Relaxed point defects in AgVOF4 (P21/c)

Each is one defect in a periodic cell, named by the atoms that it adds and removes. Nearby atoms may have rearranged, and its site needn't be the most stable one. Unless it was free, the lattice is the bulk crystal's, which may come from another functional.

O in place of one F atom (Ag16F63O17V16, charge -1), loosely relaxed in r2SCAN:
112
Lattice="-10.8784 0 -0.0795 -5.4392 9.8249 -0.0398 2.1362 0 -13.6452" pbc="T T T"
F -12.174 6.269 -12.967
F -6.779 1.368 -12.941
F -1.261 1.352 -12.86
F -6.709 6.3 -12.899
O -7.932 3.895 -12.8
O -13.403 8.791 -12.813
Ag -9.803 2.312 -12.654
O -2.517 3.881 -12.719
O -7.921 8.793 -12.716
Ag -9.838 7.22 -12.585
Ag -4.379 7.183 -12.619
Ag -4.428 2.285 -12.543
F -10.884 4.363 -12.014
F -5.434 4.405 -11.958
F -10.895 9.314 -12.027
F -5.423 9.264 -11.919
V -7.156 4.898 -11.806
V -12.619 9.817 -11.841
V -1.72 4.898 -11.749
V -7.131 9.817 -11.747
F -8.519 1.042 -11.193
F -8.487 5.951 -11.185
F -3.048 1.041 -11.13
F -3.058 5.952 -11.147
F -5.865 1.632 -10.503
F -11.324 6.505 -10.512
F -0.464 1.587 -10.396
F -5.778 6.605 -10.392
F -7.192 4.059 -10.193
F -12.63 8.975 -10.233
F -1.756 4.051 -10.138
F -7.172 8.985 -10.124
F -10.044 3.496 -9.477
F -4.545 3.507 -9.483
F -10.018 8.395 -9.493
F -4.535 8.514 -9.258
V -5.895 2.464 -8.872
V -11.365 7.346 -8.881
V -0.517 2.461 -8.787
V -5.886 7.414 -8.765
F -7.606 1.936 -8.718
F -13.067 6.782 -8.717
F -7.593 6.82 -8.663
F -2.23 1.914 -8.627
Ag -8.658 4.748 -8.043
Ag -3.286 4.765 -7.96
Ag -8.721 9.669 -8.004
O -5.116 1.431 -7.904
O -10.565 6.335 -7.909
O 0.25 1.456 -7.788
O -5.122 6.387 -7.773
F -11.799 8.709 -7.754
Ag -14.127 9.806 -7.843
F -6.307 3.838 -7.743
F -0.967 3.837 -7.667
F -6.41 8.752 -7.63
F -2.374 1.101 -6.055
F -13.231 5.978 -6.108
F -7.915 6.133 -6.097
O -7.852 1.138 -6.03
O -9.081 3.512 -6.029
O -3.646 3.464 -5.907
O -14.529 8.325 -5.898
O -9.142 8.507 -5.864
Ag -10.872 5.027 -5.765
Ag -5.707 0.295 -5.729
Ag -5.572 5.137 -5.74
Ag -0.006 0.238 -5.581
V -8.259 2.455 -5.063
F -1.145 3.013 -5.091
F -6.541 3.128 -5.121
F -12.004 7.919 -5.147
F -6.615 8.001 -5.098
V -2.849 2.461 -4.925
V -13.691 7.326 -4.949
V -8.33 7.468 -4.931
F -4.164 1.384 -4.317
F -4.141 6.249 -4.267
F -9.646 6.41 -4.3
F -9.649 1.57 -4.2
F -1.552 0.86 -3.58
F -7.017 5.743 -3.649
F -12.427 5.773 -3.636
F -6.908 0.8 -3.507
F -8.171 3.328 -3.283
F -2.883 3.307 -3.305
F -13.734 8.162 -3.326
F -8.304 8.257 -3.276
F -11.147 3.837 -2.69
F -5.637 3.821 -2.621
F -11.089 8.679 -2.582
F -5.675 8.775 -2.628
V -7.043 4.819 -2.076
V -1.562 0.009 -1.968
V -12.458 4.883 -2.042
V -12.42 9.747 -1.978
F -8.702 0.413 -1.767
F -3.269 0.552 -1.757
F -8.76 5.356 -1.808
F -3.292 5.413 -1.764
Ag -9.668 2.564 -1.435
Ag -4.358 2.582 -1.151
Ag -9.714 7.459 -1.199
Ag -4.361 7.471 -1.206
O -6.267 5.866 -1.106
O -0.744 1.024 -1.013
O -11.653 5.866 -1.047
O -6.198 0.916 -0.931
F -12.872 8.345 -0.869
F -7.401 3.482 -0.845
F -2.013 3.497 -0.838
F -7.41 8.473 -0.842

O in place of one Ag atom (Ag15F64O17V16, charge +1), loosely relaxed in r2SCAN:
112
Lattice="-10.8784 0 -0.0795 -5.4392 9.8249 -0.0398 2.1362 0 -13.6452" pbc="T T T"
F -1.299 1.368 -12.962
F -12.155 6.304 -12.999
F -6.839 1.391 -12.889
F -6.63 6.323 -12.898
O -2.478 3.934 -12.754
O -13.431 8.774 -12.762
O -7.922 3.961 -12.746
O -7.966 8.808 -12.748
Ag -9.787 2.301 -12.639
Ag -4.505 2.284 -12.568
Ag -9.844 7.322 -12.511
Ag -4.392 7.281 -12.483
F -10.87 4.377 -12.005
F -5.466 9.341 -11.958
F -10.916 9.397 -12.031
F -5.427 4.384 -11.904
V -1.741 0.043 -11.769
V -1.685 4.95 -11.791
V -7.13 4.958 -11.756
V -12.659 9.807 -11.78
F -8.557 1.036 -11.154
F -3.083 1.125 -11.213
F -8.467 6.046 -11.201
F -3.029 5.929 -11.116
F -0.509 1.755 -10.527
F -11.305 6.492 -10.54
F -5.923 1.653 -10.414
F -5.865 6.54 -10.408
F -12.592 8.933 -10.225
F -7.222 9.094 -10.167
F -1.74 4 -10.132
F -7.231 4.121 -10.144
F -10.148 3.72 -9.466
F -9.999 8.373 -9.537
F -4.637 3.544 -9.357
F -4.614 8.481 -9.432
V -0.717 2.71 -8.984
V -11.317 7.313 -8.875
V -5.978 2.449 -8.782
V -5.887 7.444 -8.808
F -2.335 1.976 -8.701
F -12.998 6.718 -8.726
F -7.614 6.904 -8.669
F -7.679 2.014 -8.606
Ag -8.606 4.797 -8.092
Ag -8.728 9.701 -8.093
O 0.156 1.647 -7.951
Ag -3.416 4.879 -7.944
O -10.486 6.271 -7.95
O -5.177 1.416 -7.828
O -5.12 6.434 -7.795
F -1.178 3.951 -7.686
F -11.684 8.623 -7.705
F -6.411 8.803 -7.68
F -6.375 3.858 -7.631
O -9.932 0.981 -7.298
F -2.219 1.032 -6.119
F -13.252 5.992 -6.113
F -7.82 5.998 -6.1
F -7.71 1.073 -5.984
O -9.028 3.445 -5.9
O -3.572 3.373 -5.912
Ag -10.938 5.008 -5.868
O -9.068 8.379 -5.922
Ag -5.544 0.085 -5.775
O -14.542 8.351 -5.776
Ag -5.494 5.031 -5.702
Ag -5.473 9.794 -5.673
F -1.061 2.964 -5.101
F -12.002 7.886 -5.083
F -6.574 7.877 -5.071
F -6.526 3.01 -5.038
V -8.306 7.338 -4.952
V -8.234 2.431 -4.923
V -2.76 2.369 -4.946
V -13.695 7.305 -4.903
F -4.073 1.243 -4.421
F -9.643 6.26 -4.398
F -9.567 1.36 -4.322
F -4.132 6.191 -4.248
F -1.485 0.766 -3.624
F -12.397 5.686 -3.637
F -6.987 5.698 -3.611
F -6.907 0.771 -3.525
F -8.282 3.24 -3.277
F -2.85 3.183 -3.325
F -8.34 8.142 -3.321
F -13.724 8.082 -3.249
F -11.081 3.803 -2.621
F -5.655 3.822 -2.569
F -5.668 8.708 -2.617
F -11.082 8.684 -2.535
V -12.414 4.861 -2.018
V -6.997 4.885 -1.985
V -12.415 9.766 -1.962
V -6.994 9.786 -2.017
F -8.693 0.461 -1.769
F -3.253 0.528 -1.847
F -3.261 5.341 -1.758
F -8.714 5.403 -1.801
Ag -9.73 2.551 -1.229
Ag -4.318 2.575 -1.187
Ag -9.751 7.443 -1.151
Ag -4.319 7.452 -1.215
O -0.75 0.978 -1.015
O -11.639 5.882 -1.039
O -6.201 5.921 -1.031
O -6.195 0.966 -0.942
F -7.444 8.44 -0.861
F -7.426 3.523 -0.823
F -1.967 3.467 -0.817
F -12.876 8.392 -0.823

O in place of one Ag atom (Ag15F64O17V16, charge -1), loosely relaxed in r2SCAN:
112
Lattice="-10.8784 0 -0.0795 -5.4392 9.8249 -0.0398 2.1362 0 -13.6452" pbc="T T T"
F -1.363 1.36 -12.974
F -12.247 6.308 -12.981
F -6.847 1.39 -12.862
F -6.73 6.298 -12.888
O -13.448 8.795 -12.759
O -7.97 3.928 -12.701
O -2.541 3.921 -12.737
O -7.977 8.803 -12.744
Ag -9.846 2.27 -12.588
Ag -4.511 2.293 -12.528
Ag -4.433 7.236 -12.479
Ag -9.88 7.263 -12.513
F -10.914 4.392 -12.071
F -5.472 9.332 -12.023
F -10.928 9.365 -12.042
F -5.462 4.386 -11.933
V -1.747 0.032 -11.763
V -1.735 4.93 -11.773
V -12.662 9.8 -11.764
V -7.17 4.939 -11.728
F -3.108 1.068 -11.177
F -8.549 1.014 -11.099
F -3.071 5.912 -11.08
F -8.514 5.994 -11.14
F -0.547 1.661 -10.58
F -11.342 6.46 -10.547
F -5.941 1.59 -10.411
F -5.913 6.486 -10.431
F -1.744 3.985 -10.155
F -12.587 8.887 -10.225
F -7.199 9.025 -10.185
F -7.208 4.08 -10.122
F -10.109 3.643 -9.584
F -10.001 8.339 -9.579
F -4.616 8.398 -9.523
F -4.614 3.48 -9.444
V -0.667 2.629 -8.989
V -11.327 7.308 -8.889
V -5.936 2.425 -8.783
V -5.885 7.407 -8.815
F -2.328 1.936 -8.701
F -13.006 6.712 -8.707
F -7.601 6.827 -8.655
F -7.635 2.003 -8.572
Ag -8.634 4.684 -8.083
Ag -8.679 9.648 -8.098
O 0.208 1.577 -8.026
Ag -3.354 4.785 -7.956
O -10.492 6.277 -7.965
O -5.125 1.395 -7.835
O -5.086 6.406 -7.822
F -1.063 3.898 -7.689
F -11.666 8.631 -7.728
F -6.387 8.753 -7.704
F -6.266 3.832 -7.64
O -9.89 0.841 -7.414
F -2.32 1.095 -6.084
F -7.851 5.937 -6.089
F -13.206 5.998 -6.078
O -9.027 8.353 -5.976
F -7.681 1.099 -5.923
O -9 3.44 -5.923
O -3.586 3.464 -5.9
Ag -10.879 5.029 -5.886
Ag -5.467 0.118 -5.791
O -14.463 8.354 -5.82
Ag -5.464 5.144 -5.73
Ag 0.033 0.005 -5.448
F -6.534 7.799 -5.166
F -1.076 3.012 -5.087
F -11.933 7.919 -5.084
F -6.493 3.092 -5.04
V -8.269 7.331 -4.982
V -2.782 2.443 -4.944
V -8.189 2.482 -4.905
V -13.633 7.338 -4.907
F -4.115 1.37 -4.353
F -9.617 6.301 -4.367
F -9.519 1.473 -4.215
F -4.091 6.27 -4.208
F -1.498 0.826 -3.606
F -12.384 5.75 -3.59
F -6.981 5.776 -3.584
F -6.93 0.876 -3.485
F -8.284 8.219 -3.389
F -2.83 3.272 -3.31
F -8.235 3.384 -3.291
F -13.672 8.192 -3.273
F -5.669 8.748 -2.668
F -11.092 3.823 -2.61
F -5.663 3.873 -2.563
F -11.087 8.755 -2.562
V -12.44 4.863 -2.002
V -7.03 4.907 -1.981
V -12.443 9.792 -1.961
V -7.014 9.79 -2.028
F -3.276 0.525 -1.846
F -8.742 5.454 -1.796
F -8.725 0.476 -1.738
F -3.28 5.375 -1.74
Ag -9.766 2.569 -1.189
Ag -4.352 2.583 -1.198
Ag -4.337 7.496 -1.214
Ag -9.795 7.481 -1.15
O -0.783 0.959 -0.994
O -11.67 5.856 -0.989
O -6.244 5.919 -0.994
O -6.23 0.972 -0.917
F -7.446 8.415 -0.908
F -7.461 3.534 -0.837
F -1.998 3.455 -0.831
F -12.867 8.392 -0.845

O in place of one V atom (Ag16F64O17V15, charge +1, atomic moments summing to 1.7 μB), loosely relaxed in r2SCAN:
112
Lattice="-10.8784 0 -0.0795 -5.4392 9.8249 -0.0398 2.1362 0 -13.6452" pbc="T T T"
F -6.783 1.817 -13.221
O -2.885 8.486 -13.176
F -1.222 1.355 -13.023
F -6.62 6.191 -12.859
F -12.017 6.374 -12.945
O -2.372 3.984 -12.798
O -8.119 4.007 -12.724
O -8.016 8.862 -12.696
Ag -9.741 2.314 -12.646
O -13.135 9.229 -12.51
Ag -4.604 7.223 -12.447
Ag -5.05 1.832 -12.227
F -10.61 9.61 -12.127
F -10.828 4.398 -11.97
F -5.602 4.058 -11.895
Ag -9.822 7.753 -11.859
F -5.558 9.312 -11.879
V -1.787 0.162 -11.775
V -1.645 4.986 -11.779
V -7.231 4.88 -11.708
F -3.107 1.402 -11.384
F -3.054 6.03 -11.266
F -8.519 6.102 -11.225
F -8.867 1.288 -11.066
F -0.62 1.755 -10.609
F -11.28 6.612 -10.489
F -5.924 6.267 -10.374
F -7.418 9.3 -10.164
F -7.414 4.067 -10.122
F -1.76 4.163 -10.139
F -6.054 1.547 -10.027
F -12.605 8.772 -9.976
F -10.065 3.561 -9.573
F -4.632 8.198 -9.626
F -10.054 8.491 -9.387
F -4.658 3.508 -9.296
Ag -8.668 0.242 -9.222
V -0.484 2.463 -8.928
V -5.881 7.23 -8.778
V -11.521 7.478 -8.823
F -2.194 1.94 -8.663
F -13.122 6.674 -8.69
F -7.614 6.786 -8.643
V -5.97 2.525 -8.542
F -7.729 2.164 -8.296
O 0.402 1.321 -8.174
Ag -8.839 4.808 -7.96
Ag -3.166 4.641 -7.923
O -10.679 6.435 -7.882
Ag -8.707 9.692 -7.933
O -5.062 6.3 -7.755
F -6.266 8.688 -7.768
F -11.696 3.716 -7.726
F -6.385 4.02 -7.563
F -11.888 8.753 -7.594
O -5.175 1.561 -7.513
F -2.171 1.1 -6.085
F -13.243 5.982 -6.109
F -7.796 6.032 -6.07
F -7.965 1.023 -5.996
O -3.522 3.448 -5.874
O -9.06 3.473 -5.86
O -14.506 8.342 -5.89
O -9.036 8.416 -5.928
Ag 0.107 0.135 -5.797
Ag -10.885 5.133 -5.83
Ag -5.573 0.15 -5.658
Ag -5.475 4.996 -5.571
F -6.558 2.899 -5.116
F -1.024 3.045 -5.065
F -11.966 7.878 -5.118
F -6.528 7.969 -5.141
V -13.674 7.333 -4.964
V -8.228 7.409 -4.952
V -8.288 2.423 -4.905
V -2.705 2.431 -4.917
F -4.031 1.327 -4.385
F -9.557 6.357 -4.322
F -9.653 1.429 -4.236
F -4.106 6.266 -4.214
F -12.358 5.676 -3.683
F -6.953 0.778 -3.581
F -1.447 0.814 -3.571
F -6.947 5.798 -3.606
F -2.773 3.24 -3.278
F -8.234 3.256 -3.275
F -13.67 8.153 -3.32
F -8.26 8.264 -3.335
F -10.99 3.774 -2.719
F -5.567 3.956 -2.686
F -11.04 8.748 -2.62
F -5.73 8.639 -2.524
V -12.327 4.834 -2.078
V -6.899 4.958 -1.977
V -12.396 9.771 -1.997
V -7.039 9.775 -2.018
F -3.275 0.584 -1.863
F -8.692 0.426 -1.793
F -8.624 5.44 -1.784
F -3.169 5.317 -1.745
Ag -9.757 2.546 -1.344
Ag -4.118 7.382 -1.339
Ag -4.337 2.645 -1.182
O -11.517 5.869 -1.157
Ag -9.781 7.436 -1.189
O -0.779 0.923 -0.976
O -6.181 0.993 -1.011
O -6.106 6.007 -1.031
F -7.231 3.586 -0.857
F -12.773 8.388 -0.856
F -1.804 3.46 -0.812
F -7.606 8.456 -0.832

O in place of one V atom (Ag16F64O17V15, charge -1, atomic moments summing to 3.7 μB), loosely relaxed in r2SCAN:
112
Lattice="-10.8784 0 -0.0795 -5.4392 9.8249 -0.0398 2.1362 0 -13.6452" pbc="T T T"
O -2.897 8.642 -13.223
F -7.063 1.885 -13.12
F -0.984 1.4 -12.978
F -12.024 6.355 -12.885
O -2.405 3.99 -12.806
F -6.735 6.334 -12.806
O -7.91 8.949 -12.836
Ag -9.53 2.246 -12.694
O -8.176 4.133 -12.628
Ag -4.54 7.113 -12.462
O -13.05 9.157 -12.447
Ag -5.103 1.969 -12.335
F -10.575 9.732 -12.259
F -10.846 4.29 -11.988
Ag -9.936 7.756 -11.975
F -5.623 4.241 -11.915
F -5.492 9.251 -11.878
V -1.706 0.16 -11.817
V -1.636 4.932 -11.754
V -7.269 5.008 -11.648
F -3.018 1.399 -11.51
F -3.021 5.956 -11.166
F -8.545 6.17 -11.071
F -8.854 1.31 -10.994
F -0.584 1.633 -10.471
F -11.302 6.37 -10.382
F -5.922 6.416 -10.336
F -1.784 4.022 -10.157
F -7.424 9.204 -10.245
F -6.13 1.581 -10.077
F -7.349 4.134 -10.059
F -12.522 8.597 -10.012
F -10.102 3.54 -9.498
F -4.622 8.345 -9.497
F -4.66 3.508 -9.376
F -10.027 8.343 -9.431
Ag -8.525 0.25 -9.184
V -0.545 2.458 -8.852
V -11.507 7.388 -8.829
V -5.907 7.347 -8.739
F -2.261 1.914 -8.623
V -5.989 2.566 -8.604
F -13.132 6.638 -8.578
F -7.629 6.864 -8.58
F -7.759 2.208 -8.298
O 0.311 1.4 -7.974
Ag -8.84 4.84 -7.994
Ag -8.776 9.669 -8.005
Ag -3.264 4.638 -7.912
O -10.667 6.402 -7.805
O -5.105 6.402 -7.717
F -6.348 8.792 -7.73
O -5.203 1.578 -7.593
F -0.951 3.771 -7.641
F -6.346 4.048 -7.586
F -11.85 8.742 -7.642
F -2.295 1.068 -6.077
F -7.82 5.982 -6.05
F -7.991 1.004 -6.007
F -2.468 5.925 -5.964
O -9.074 3.444 -5.866
O -14.543 8.323 -5.852
O -9.061 8.372 -5.944
O -3.575 3.42 -5.832
Ag -10.934 5.109 -5.817
Ag -5.582 0.125 -5.683
Ag 0.067 0.179 -5.746
Ag -5.47 5.016 -5.554
F -6.543 2.883 -5.178
F -11.993 7.83 -5.164
F -6.55 7.933 -5.17
F -1.061 2.989 -5.09
V -8.25 7.381 -4.959
V -8.268 2.417 -4.918
V -2.752 2.393 -4.892
V -13.704 7.318 -4.929
F -4.092 1.323 -4.326
F -9.571 6.33 -4.306
F -9.607 1.453 -4.159
F -4.144 6.296 -4.12
F -7.002 0.811 -3.586
F -1.481 0.796 -3.636
F -12.416 5.705 -3.644
F -6.945 5.814 -3.581
F -8.274 8.257 -3.358
F -2.774 3.219 -3.257
F -8.17 3.327 -3.322
F -13.64 8.178 -3.31
F -10.994 3.815 -2.809
F -5.551 3.954 -2.676
F -10.99 8.79 -2.747
F -5.701 8.651 -2.626
V -12.306 4.806 -2.059
V -7.021 9.749 -2.058
V -6.891 4.946 -1.962
V -12.33 9.76 -2.013
F -3.253 0.578 -1.862
F -8.618 0.359 -1.685
F -3.148 5.255 -1.659
F -8.608 5.44 -1.735
Ag -9.662 2.501 -1.527
Ag -4.123 7.354 -1.353
Ag -9.801 7.489 -1.164
O -0.744 0.907 -1.057
O -6.094 0.996 -1.064
Ag -4.287 2.641 -1.106
O -11.479 5.83 -1.146
O -6.091 5.984 -1.013
F -12.588 3.404 -0.893
F -12.598 8.336 -0.9
F -7.537 8.431 -0.892
F -7.205 3.555 -0.849

O in place of one V atom (Ag16F64O17V15, charge -3, atomic moments summing to 1.7 μB), loosely relaxed in r2SCAN:
112
Lattice="-10.8784 0 -0.0795 -5.4392 9.8249 -0.0398 2.1362 0 -13.6452" pbc="T T T"
F -7.064 1.719 -13.198
O -2.855 8.782 -13.036
O -7.739 9.024 -13.023
F -1.034 1.501 -12.927
F -12.376 6.384 -12.89
F -6.758 6.338 -12.812
Ag -9.865 6.955 -12.766
Ag -9.476 2.108 -12.693
O -2.528 3.959 -12.73
O -8.111 4.075 -12.65
Ag -4.535 7.139 -12.4
Ag -5.241 0.959 -12.35
O -12.924 9.119 -12.247
F -10.926 4.497 -12.096
F -5.351 9.346 -11.996
V -1.631 0.12 -11.851
F -5.549 4.334 -11.935
F -10.084 8.784 -11.765
V -7.201 4.939 -11.65
V -1.76 4.935 -11.712
F -2.995 1.197 -11.387
F -3.134 5.894 -11.002
F -8.47 6.037 -10.974
F -8.781 1.461 -10.786
F -0.56 1.562 -10.43
F -11.389 6.398 -10.387
F -5.914 6.384 -10.325
F -7.214 8.973 -10.348
F -6.002 1.582 -10.133
F -7.234 4.037 -10.054
F -1.748 3.969 -10.15
F -12.42 8.696 -9.778
F -4.579 8.326 -9.612
F -10.115 3.6 -9.542
F -4.567 3.563 -9.398
F -9.935 8.304 -9.237
Ag -8.621 0.242 -8.947
V -0.496 2.471 -8.873
V -11.427 7.362 -8.818
V -5.891 7.408 -8.803
V -5.895 2.574 -8.676
F -2.21 1.894 -8.613
F -7.602 6.926 -8.554
F -13.101 6.677 -8.492
F -7.625 2.228 -8.271
Ag -8.716 4.839 -8.128
Ag -8.712 9.731 -8.036
O 0.383 1.469 -7.94
Ag -3.247 4.712 -7.911
O -10.611 6.267 -7.861
F -6.291 8.896 -7.818
O -5.097 1.596 -7.653
O -5.084 6.508 -7.74
F -0.963 3.765 -7.645
F -6.224 4.085 -7.624
F -11.726 8.58 -7.445
F -2.228 1.11 -6.07
F -7.798 6.005 -6.08
F -7.906 1.028 -6.041
O -9 3.486 -5.972
O -9.031 8.398 -5.982
Ag 0.162 0.165 -5.87
O -3.527 3.449 -5.882
Ag -10.874 5.112 -5.89
F -2.375 5.947 -5.897
O -14.46 8.329 -5.851
Ag -5.531 0.176 -5.74
Ag -5.437 5.082 -5.637
F -6.509 2.94 -5.187
F -6.529 7.969 -5.215
F -1.031 3.072 -5.069
V -8.241 2.46 -4.987
V -8.23 7.405 -4.995
F -11.964 7.901 -4.986
V -2.716 2.441 -4.909
V -13.66 7.335 -4.879
F -4.083 1.38 -4.368
F -9.565 6.356 -4.36
F -9.637 1.502 -4.342
F -4.162 6.327 -4.145
F -6.919 0.827 -3.639
F -1.559 0.923 -3.62
F -6.934 5.836 -3.627
F -12.508 5.82 -3.543
F -8.218 3.344 -3.383
F -8.282 8.299 -3.403
F -2.809 3.323 -3.303
F -13.748 8.236 -3.274
F -11.073 3.934 -2.741
F -5.712 8.783 -2.728
F -5.603 3.939 -2.644
F -11.185 8.717 -2.512
V -7.057 9.813 -2.068
V -7.099 0.005 -1.995
F -8.784 0.615 -1.993
V -12.472 4.826 -1.997
V -6.951 4.966 -1.995
F -3.317 0.571 -1.833
F -8.675 5.511 -1.841
F -3.32 5.299 -1.652
Ag -9.731 2.781 -1.357
Ag -4.338 7.415 -1.363
O -0.797 0.967 -1.056
Ag -9.8 7.496 -1.111
O -6.344 1.033 -0.999
Ag -4.486 2.577 -0.985
O -11.697 5.838 -0.984
O -6.171 5.996 -1.021
F -7.344 3.616 -0.894
F -7.452 8.43 -0.942
F -1.905 3.404 -0.845
F -13.095 8.57 -0.83

O in place of one V atom (Ag16F64O17V15, charge -2, atomic moments summing to 0.7 μB), loosely relaxed in r2SCAN:
112
Lattice="-10.8784 0 -0.0795 -5.4392 9.8249 -0.0398 2.1362 0 -13.6452" pbc="T T T"
F -7.041 1.822 -13.108
O -2.902 8.764 -13.123
F -1.074 1.392 -12.994
F -12.114 6.398 -12.895
O -2.431 4.007 -12.818
F -6.683 6.307 -12.815
O -7.935 8.94 -12.839
Ag -9.506 2.171 -12.702
O -8.14 4.128 -12.688
Ag -4.518 7.142 -12.448
Ag -5.092 1.925 -12.313
O -13.05 9.142 -12.282
F -10.573 9.675 -12.236
F -10.86 4.368 -12.044
Ag -9.95 7.661 -12.048
F -5.599 4.191 -11.928
F -5.506 9.251 -11.908
V -1.723 0.145 -11.818
V -1.657 4.945 -11.763
V -7.243 4.963 -11.666
F -3.032 1.366 -11.443
F -3.043 5.95 -11.133
F -8.502 6.131 -11.074
F -8.845 1.363 -10.884
F -0.601 1.605 -10.477
F -11.32 6.363 -10.405
F -5.902 6.31 -10.33
F -1.783 3.998 -10.189
F -7.406 9.163 -10.246
F -7.351 4.053 -10.092
F -6.086 1.512 -10.049
F -12.492 8.608 -9.85
F -4.578 8.234 -9.598
F -10.129 3.562 -9.518
F -9.971 8.297 -9.457
F -4.66 3.48 -9.384
Ag -8.661 0.213 -9.019
V -0.55 2.457 -8.882
V -5.849 7.288 -8.767
V -11.444 7.362 -8.827
F -2.272 1.91 -8.637
V -5.97 2.511 -8.6
F -7.576 6.838 -8.573
F -13.061 6.595 -8.523
F -7.716 2.183 -8.25
O 0.302 1.416 -7.972
Ag -8.777 4.799 -8.048
Ag -8.727 9.655 -8.041
Ag -3.262 4.623 -7.929
O -10.578 6.332 -7.848
F -6.247 8.766 -7.786
F -0.981 3.765 -7.658
O -5.036 6.368 -7.727
O -5.164 1.556 -7.567
F -6.31 4.037 -7.604
F -11.677 8.656 -7.55
F -2.253 1.103 -6.093
F -7.798 5.987 -6.066
F -7.998 0.993 -5.997
O -9.018 8.389 -5.98
O -9.069 3.442 -5.881
Ag -10.909 5.117 -5.875
F -2.416 5.926 -5.932
O -14.521 8.307 -5.871
Ag 0.101 0.179 -5.811
O -3.554 3.439 -5.85
Ag -5.571 0.147 -5.666
Ag -5.464 5.005 -5.575
F -6.552 2.881 -5.177
F -6.527 7.944 -5.187
F -1.041 3.04 -5.076
F -11.992 7.868 -5.097
V -8.231 7.392 -4.983
V -8.28 2.416 -4.919
V -2.727 2.418 -4.905
V -13.695 7.32 -4.915
F -4.071 1.342 -4.352
F -9.574 6.351 -4.356
F -9.634 1.46 -4.186
F -4.154 6.295 -4.141
F -1.496 0.829 -3.656
F -6.995 0.813 -3.6
F -12.444 5.778 -3.598
F -6.95 5.824 -3.612
F -8.273 8.273 -3.386
F -2.786 3.248 -3.275
F -8.196 3.328 -3.328
F -13.703 8.21 -3.309
F -11.004 3.907 -2.769
F -5.583 3.958 -2.678
F -11.034 8.781 -2.687
F -5.707 8.688 -2.647
V -7.037 9.778 -2.075
V -12.345 4.865 -2.014
V -6.927 4.962 -1.983
V -12.387 9.781 -2.009
F -3.278 0.588 -1.885
F -8.64 5.49 -1.791
F -8.666 0.433 -1.743
F -3.203 5.299 -1.662
Ag -9.714 2.592 -1.442
Ag -4.193 7.408 -1.317
O -6.151 1.013 -1.057
O -0.771 0.952 -1.086
Ag -4.311 2.655 -1.11
O -11.548 5.887 -1.07
Ag -9.819 7.515 -1.102
O -6.128 5.997 -1.033
F -12.651 3.445 -0.911
F -7.269 3.588 -0.87
F -12.717 8.373 -0.902
F -7.527 8.455 -0.905

Ag in place of one F atom (Ag17F63O16V16, charge +2), loosely relaxed in r2SCAN:
112
Lattice="-10.8784 0 -0.0795 -5.4392 9.8249 -0.0398 2.1362 0 -13.6452" pbc="T T T"
F -6.439 1.337 -12.866
F -1.404 1.384 -12.896
F -12.125 6.349 -12.875
F -6.712 6.196 -12.752
O -7.906 8.756 -12.768
O -13.32 8.881 -12.849
Ag -4.238 2.395 -12.652
O -8.009 3.865 -12.706
O -2.515 3.99 -12.733
Ag -9.966 2.309 -12.641
Ag -9.752 7.129 -12.562
Ag -4.442 7.302 -12.5
F -10.931 4.373 -11.918
F -10.859 9.114 -11.854
F -5.425 9.447 -11.888
F -5.516 4.192 -11.83
V -12.492 9.821 -11.832
V -1.777 0.01 -11.744
V -7.198 4.802 -11.665
V -1.745 4.972 -11.709
F -8.393 1.208 -11.335
F -3.187 0.96 -11.162
F -3.092 6.019 -11.106
F -8.528 5.855 -11.027
F -0.692 1.726 -10.416
F -11.381 6.433 -10.375
F -6.007 6.19 -10.263
F -5.968 1.454 -10.229
F -7.183 8.974 -10.178
F -12.823 9.053 -10.213
F -7.326 3.836 -10.091
F -1.87 4.084 -10.082
F -4.548 8.04 -9.588
Ag 1.22 0.44 -9.485
F -9.937 8.28 -9.481
F -10.209 3.576 -9.423
F -4.667 3.467 -9.349
V -0.76 2.625 -8.773
V -5.931 7.199 -8.76
V -11.266 7.287 -8.791
V -5.961 2.418 -8.705
F -2.438 2.006 -8.61
F -7.666 6.864 -8.491
F -13.011 6.951 -8.513
F -7.694 1.753 -8.329
Ag -8.654 9.638 -8.069
Ag -8.7 4.713 -8.043
Ag -3.352 4.885 -7.993
O 0.034 1.56 -7.824
O -10.51 6.254 -7.807
F -6.166 8.747 -7.812
O -5.141 1.479 -7.686
O -5.163 6.263 -7.69
F -11.533 8.752 -7.687
F -6.458 3.828 -7.643
F -1.155 3.942 -7.596
Ag -13.669 9.611 -7.363
F -2.554 1.122 -6.017
F -7.763 5.862 -6.01
F -13.225 5.963 -6.016
O -8.949 8.285 -5.988
Ag -0.287 0.172 -5.794
O -9.08 3.44 -5.774
O -3.679 3.545 -5.772
O -14.459 8.317 -5.825
Ag -10.916 5.043 -5.69
Ag -5.27 0.04 -5.585
Ag -5.495 5.007 -5.576
F -6.702 2.467 -5.514
F -6.464 7.833 -5.204
F -1.122 2.968 -5.121
F -11.947 7.908 -5.126
V -8.175 7.312 -4.95
F -9.327 1.079 -4.772
V -8.277 2.485 -4.759
V -2.85 2.512 -4.847
V -13.639 7.307 -4.85
F -9.53 6.305 -4.303
F -4.183 1.504 -4.157
F -4.085 6.276 -4.14
F -7.024 0.914 -3.679
F -1.497 0.874 -3.604
F -12.339 5.825 -3.612
F -6.904 5.83 -3.586
F -8.209 8.258 -3.396
F -8.312 3.363 -3.253
F -13.638 8.217 -3.264
F -2.772 3.359 -3.24
F -11.071 8.891 -2.696
F -11.017 3.909 -2.603
F -5.675 3.921 -2.647
F -5.613 8.793 -2.638
V -1.512 0.008 -1.984
V -6.973 0.073 -2.004
V -12.35 4.969 -1.987
F -8.685 0.65 -1.863
V -6.915 5.038 -1.927
F -3.227 0.527 -1.794
F -8.601 5.627 -1.773
F -3.176 5.509 -1.716
Ag -4.243 2.649 -1.257
Ag -9.722 7.617 -1.193
O -6.163 1.143 -1.109
Ag -4.24 7.59 -1.14
O -0.731 1.03 -1.007
Ag -9.777 2.62 -0.991
O -11.553 5.988 -1.017
O -6.065 6.013 -0.966
F -7.376 8.469 -0.867
F -1.921 3.595 -0.789
F -7.397 3.668 -0.834
F -12.787 8.601 -0.837
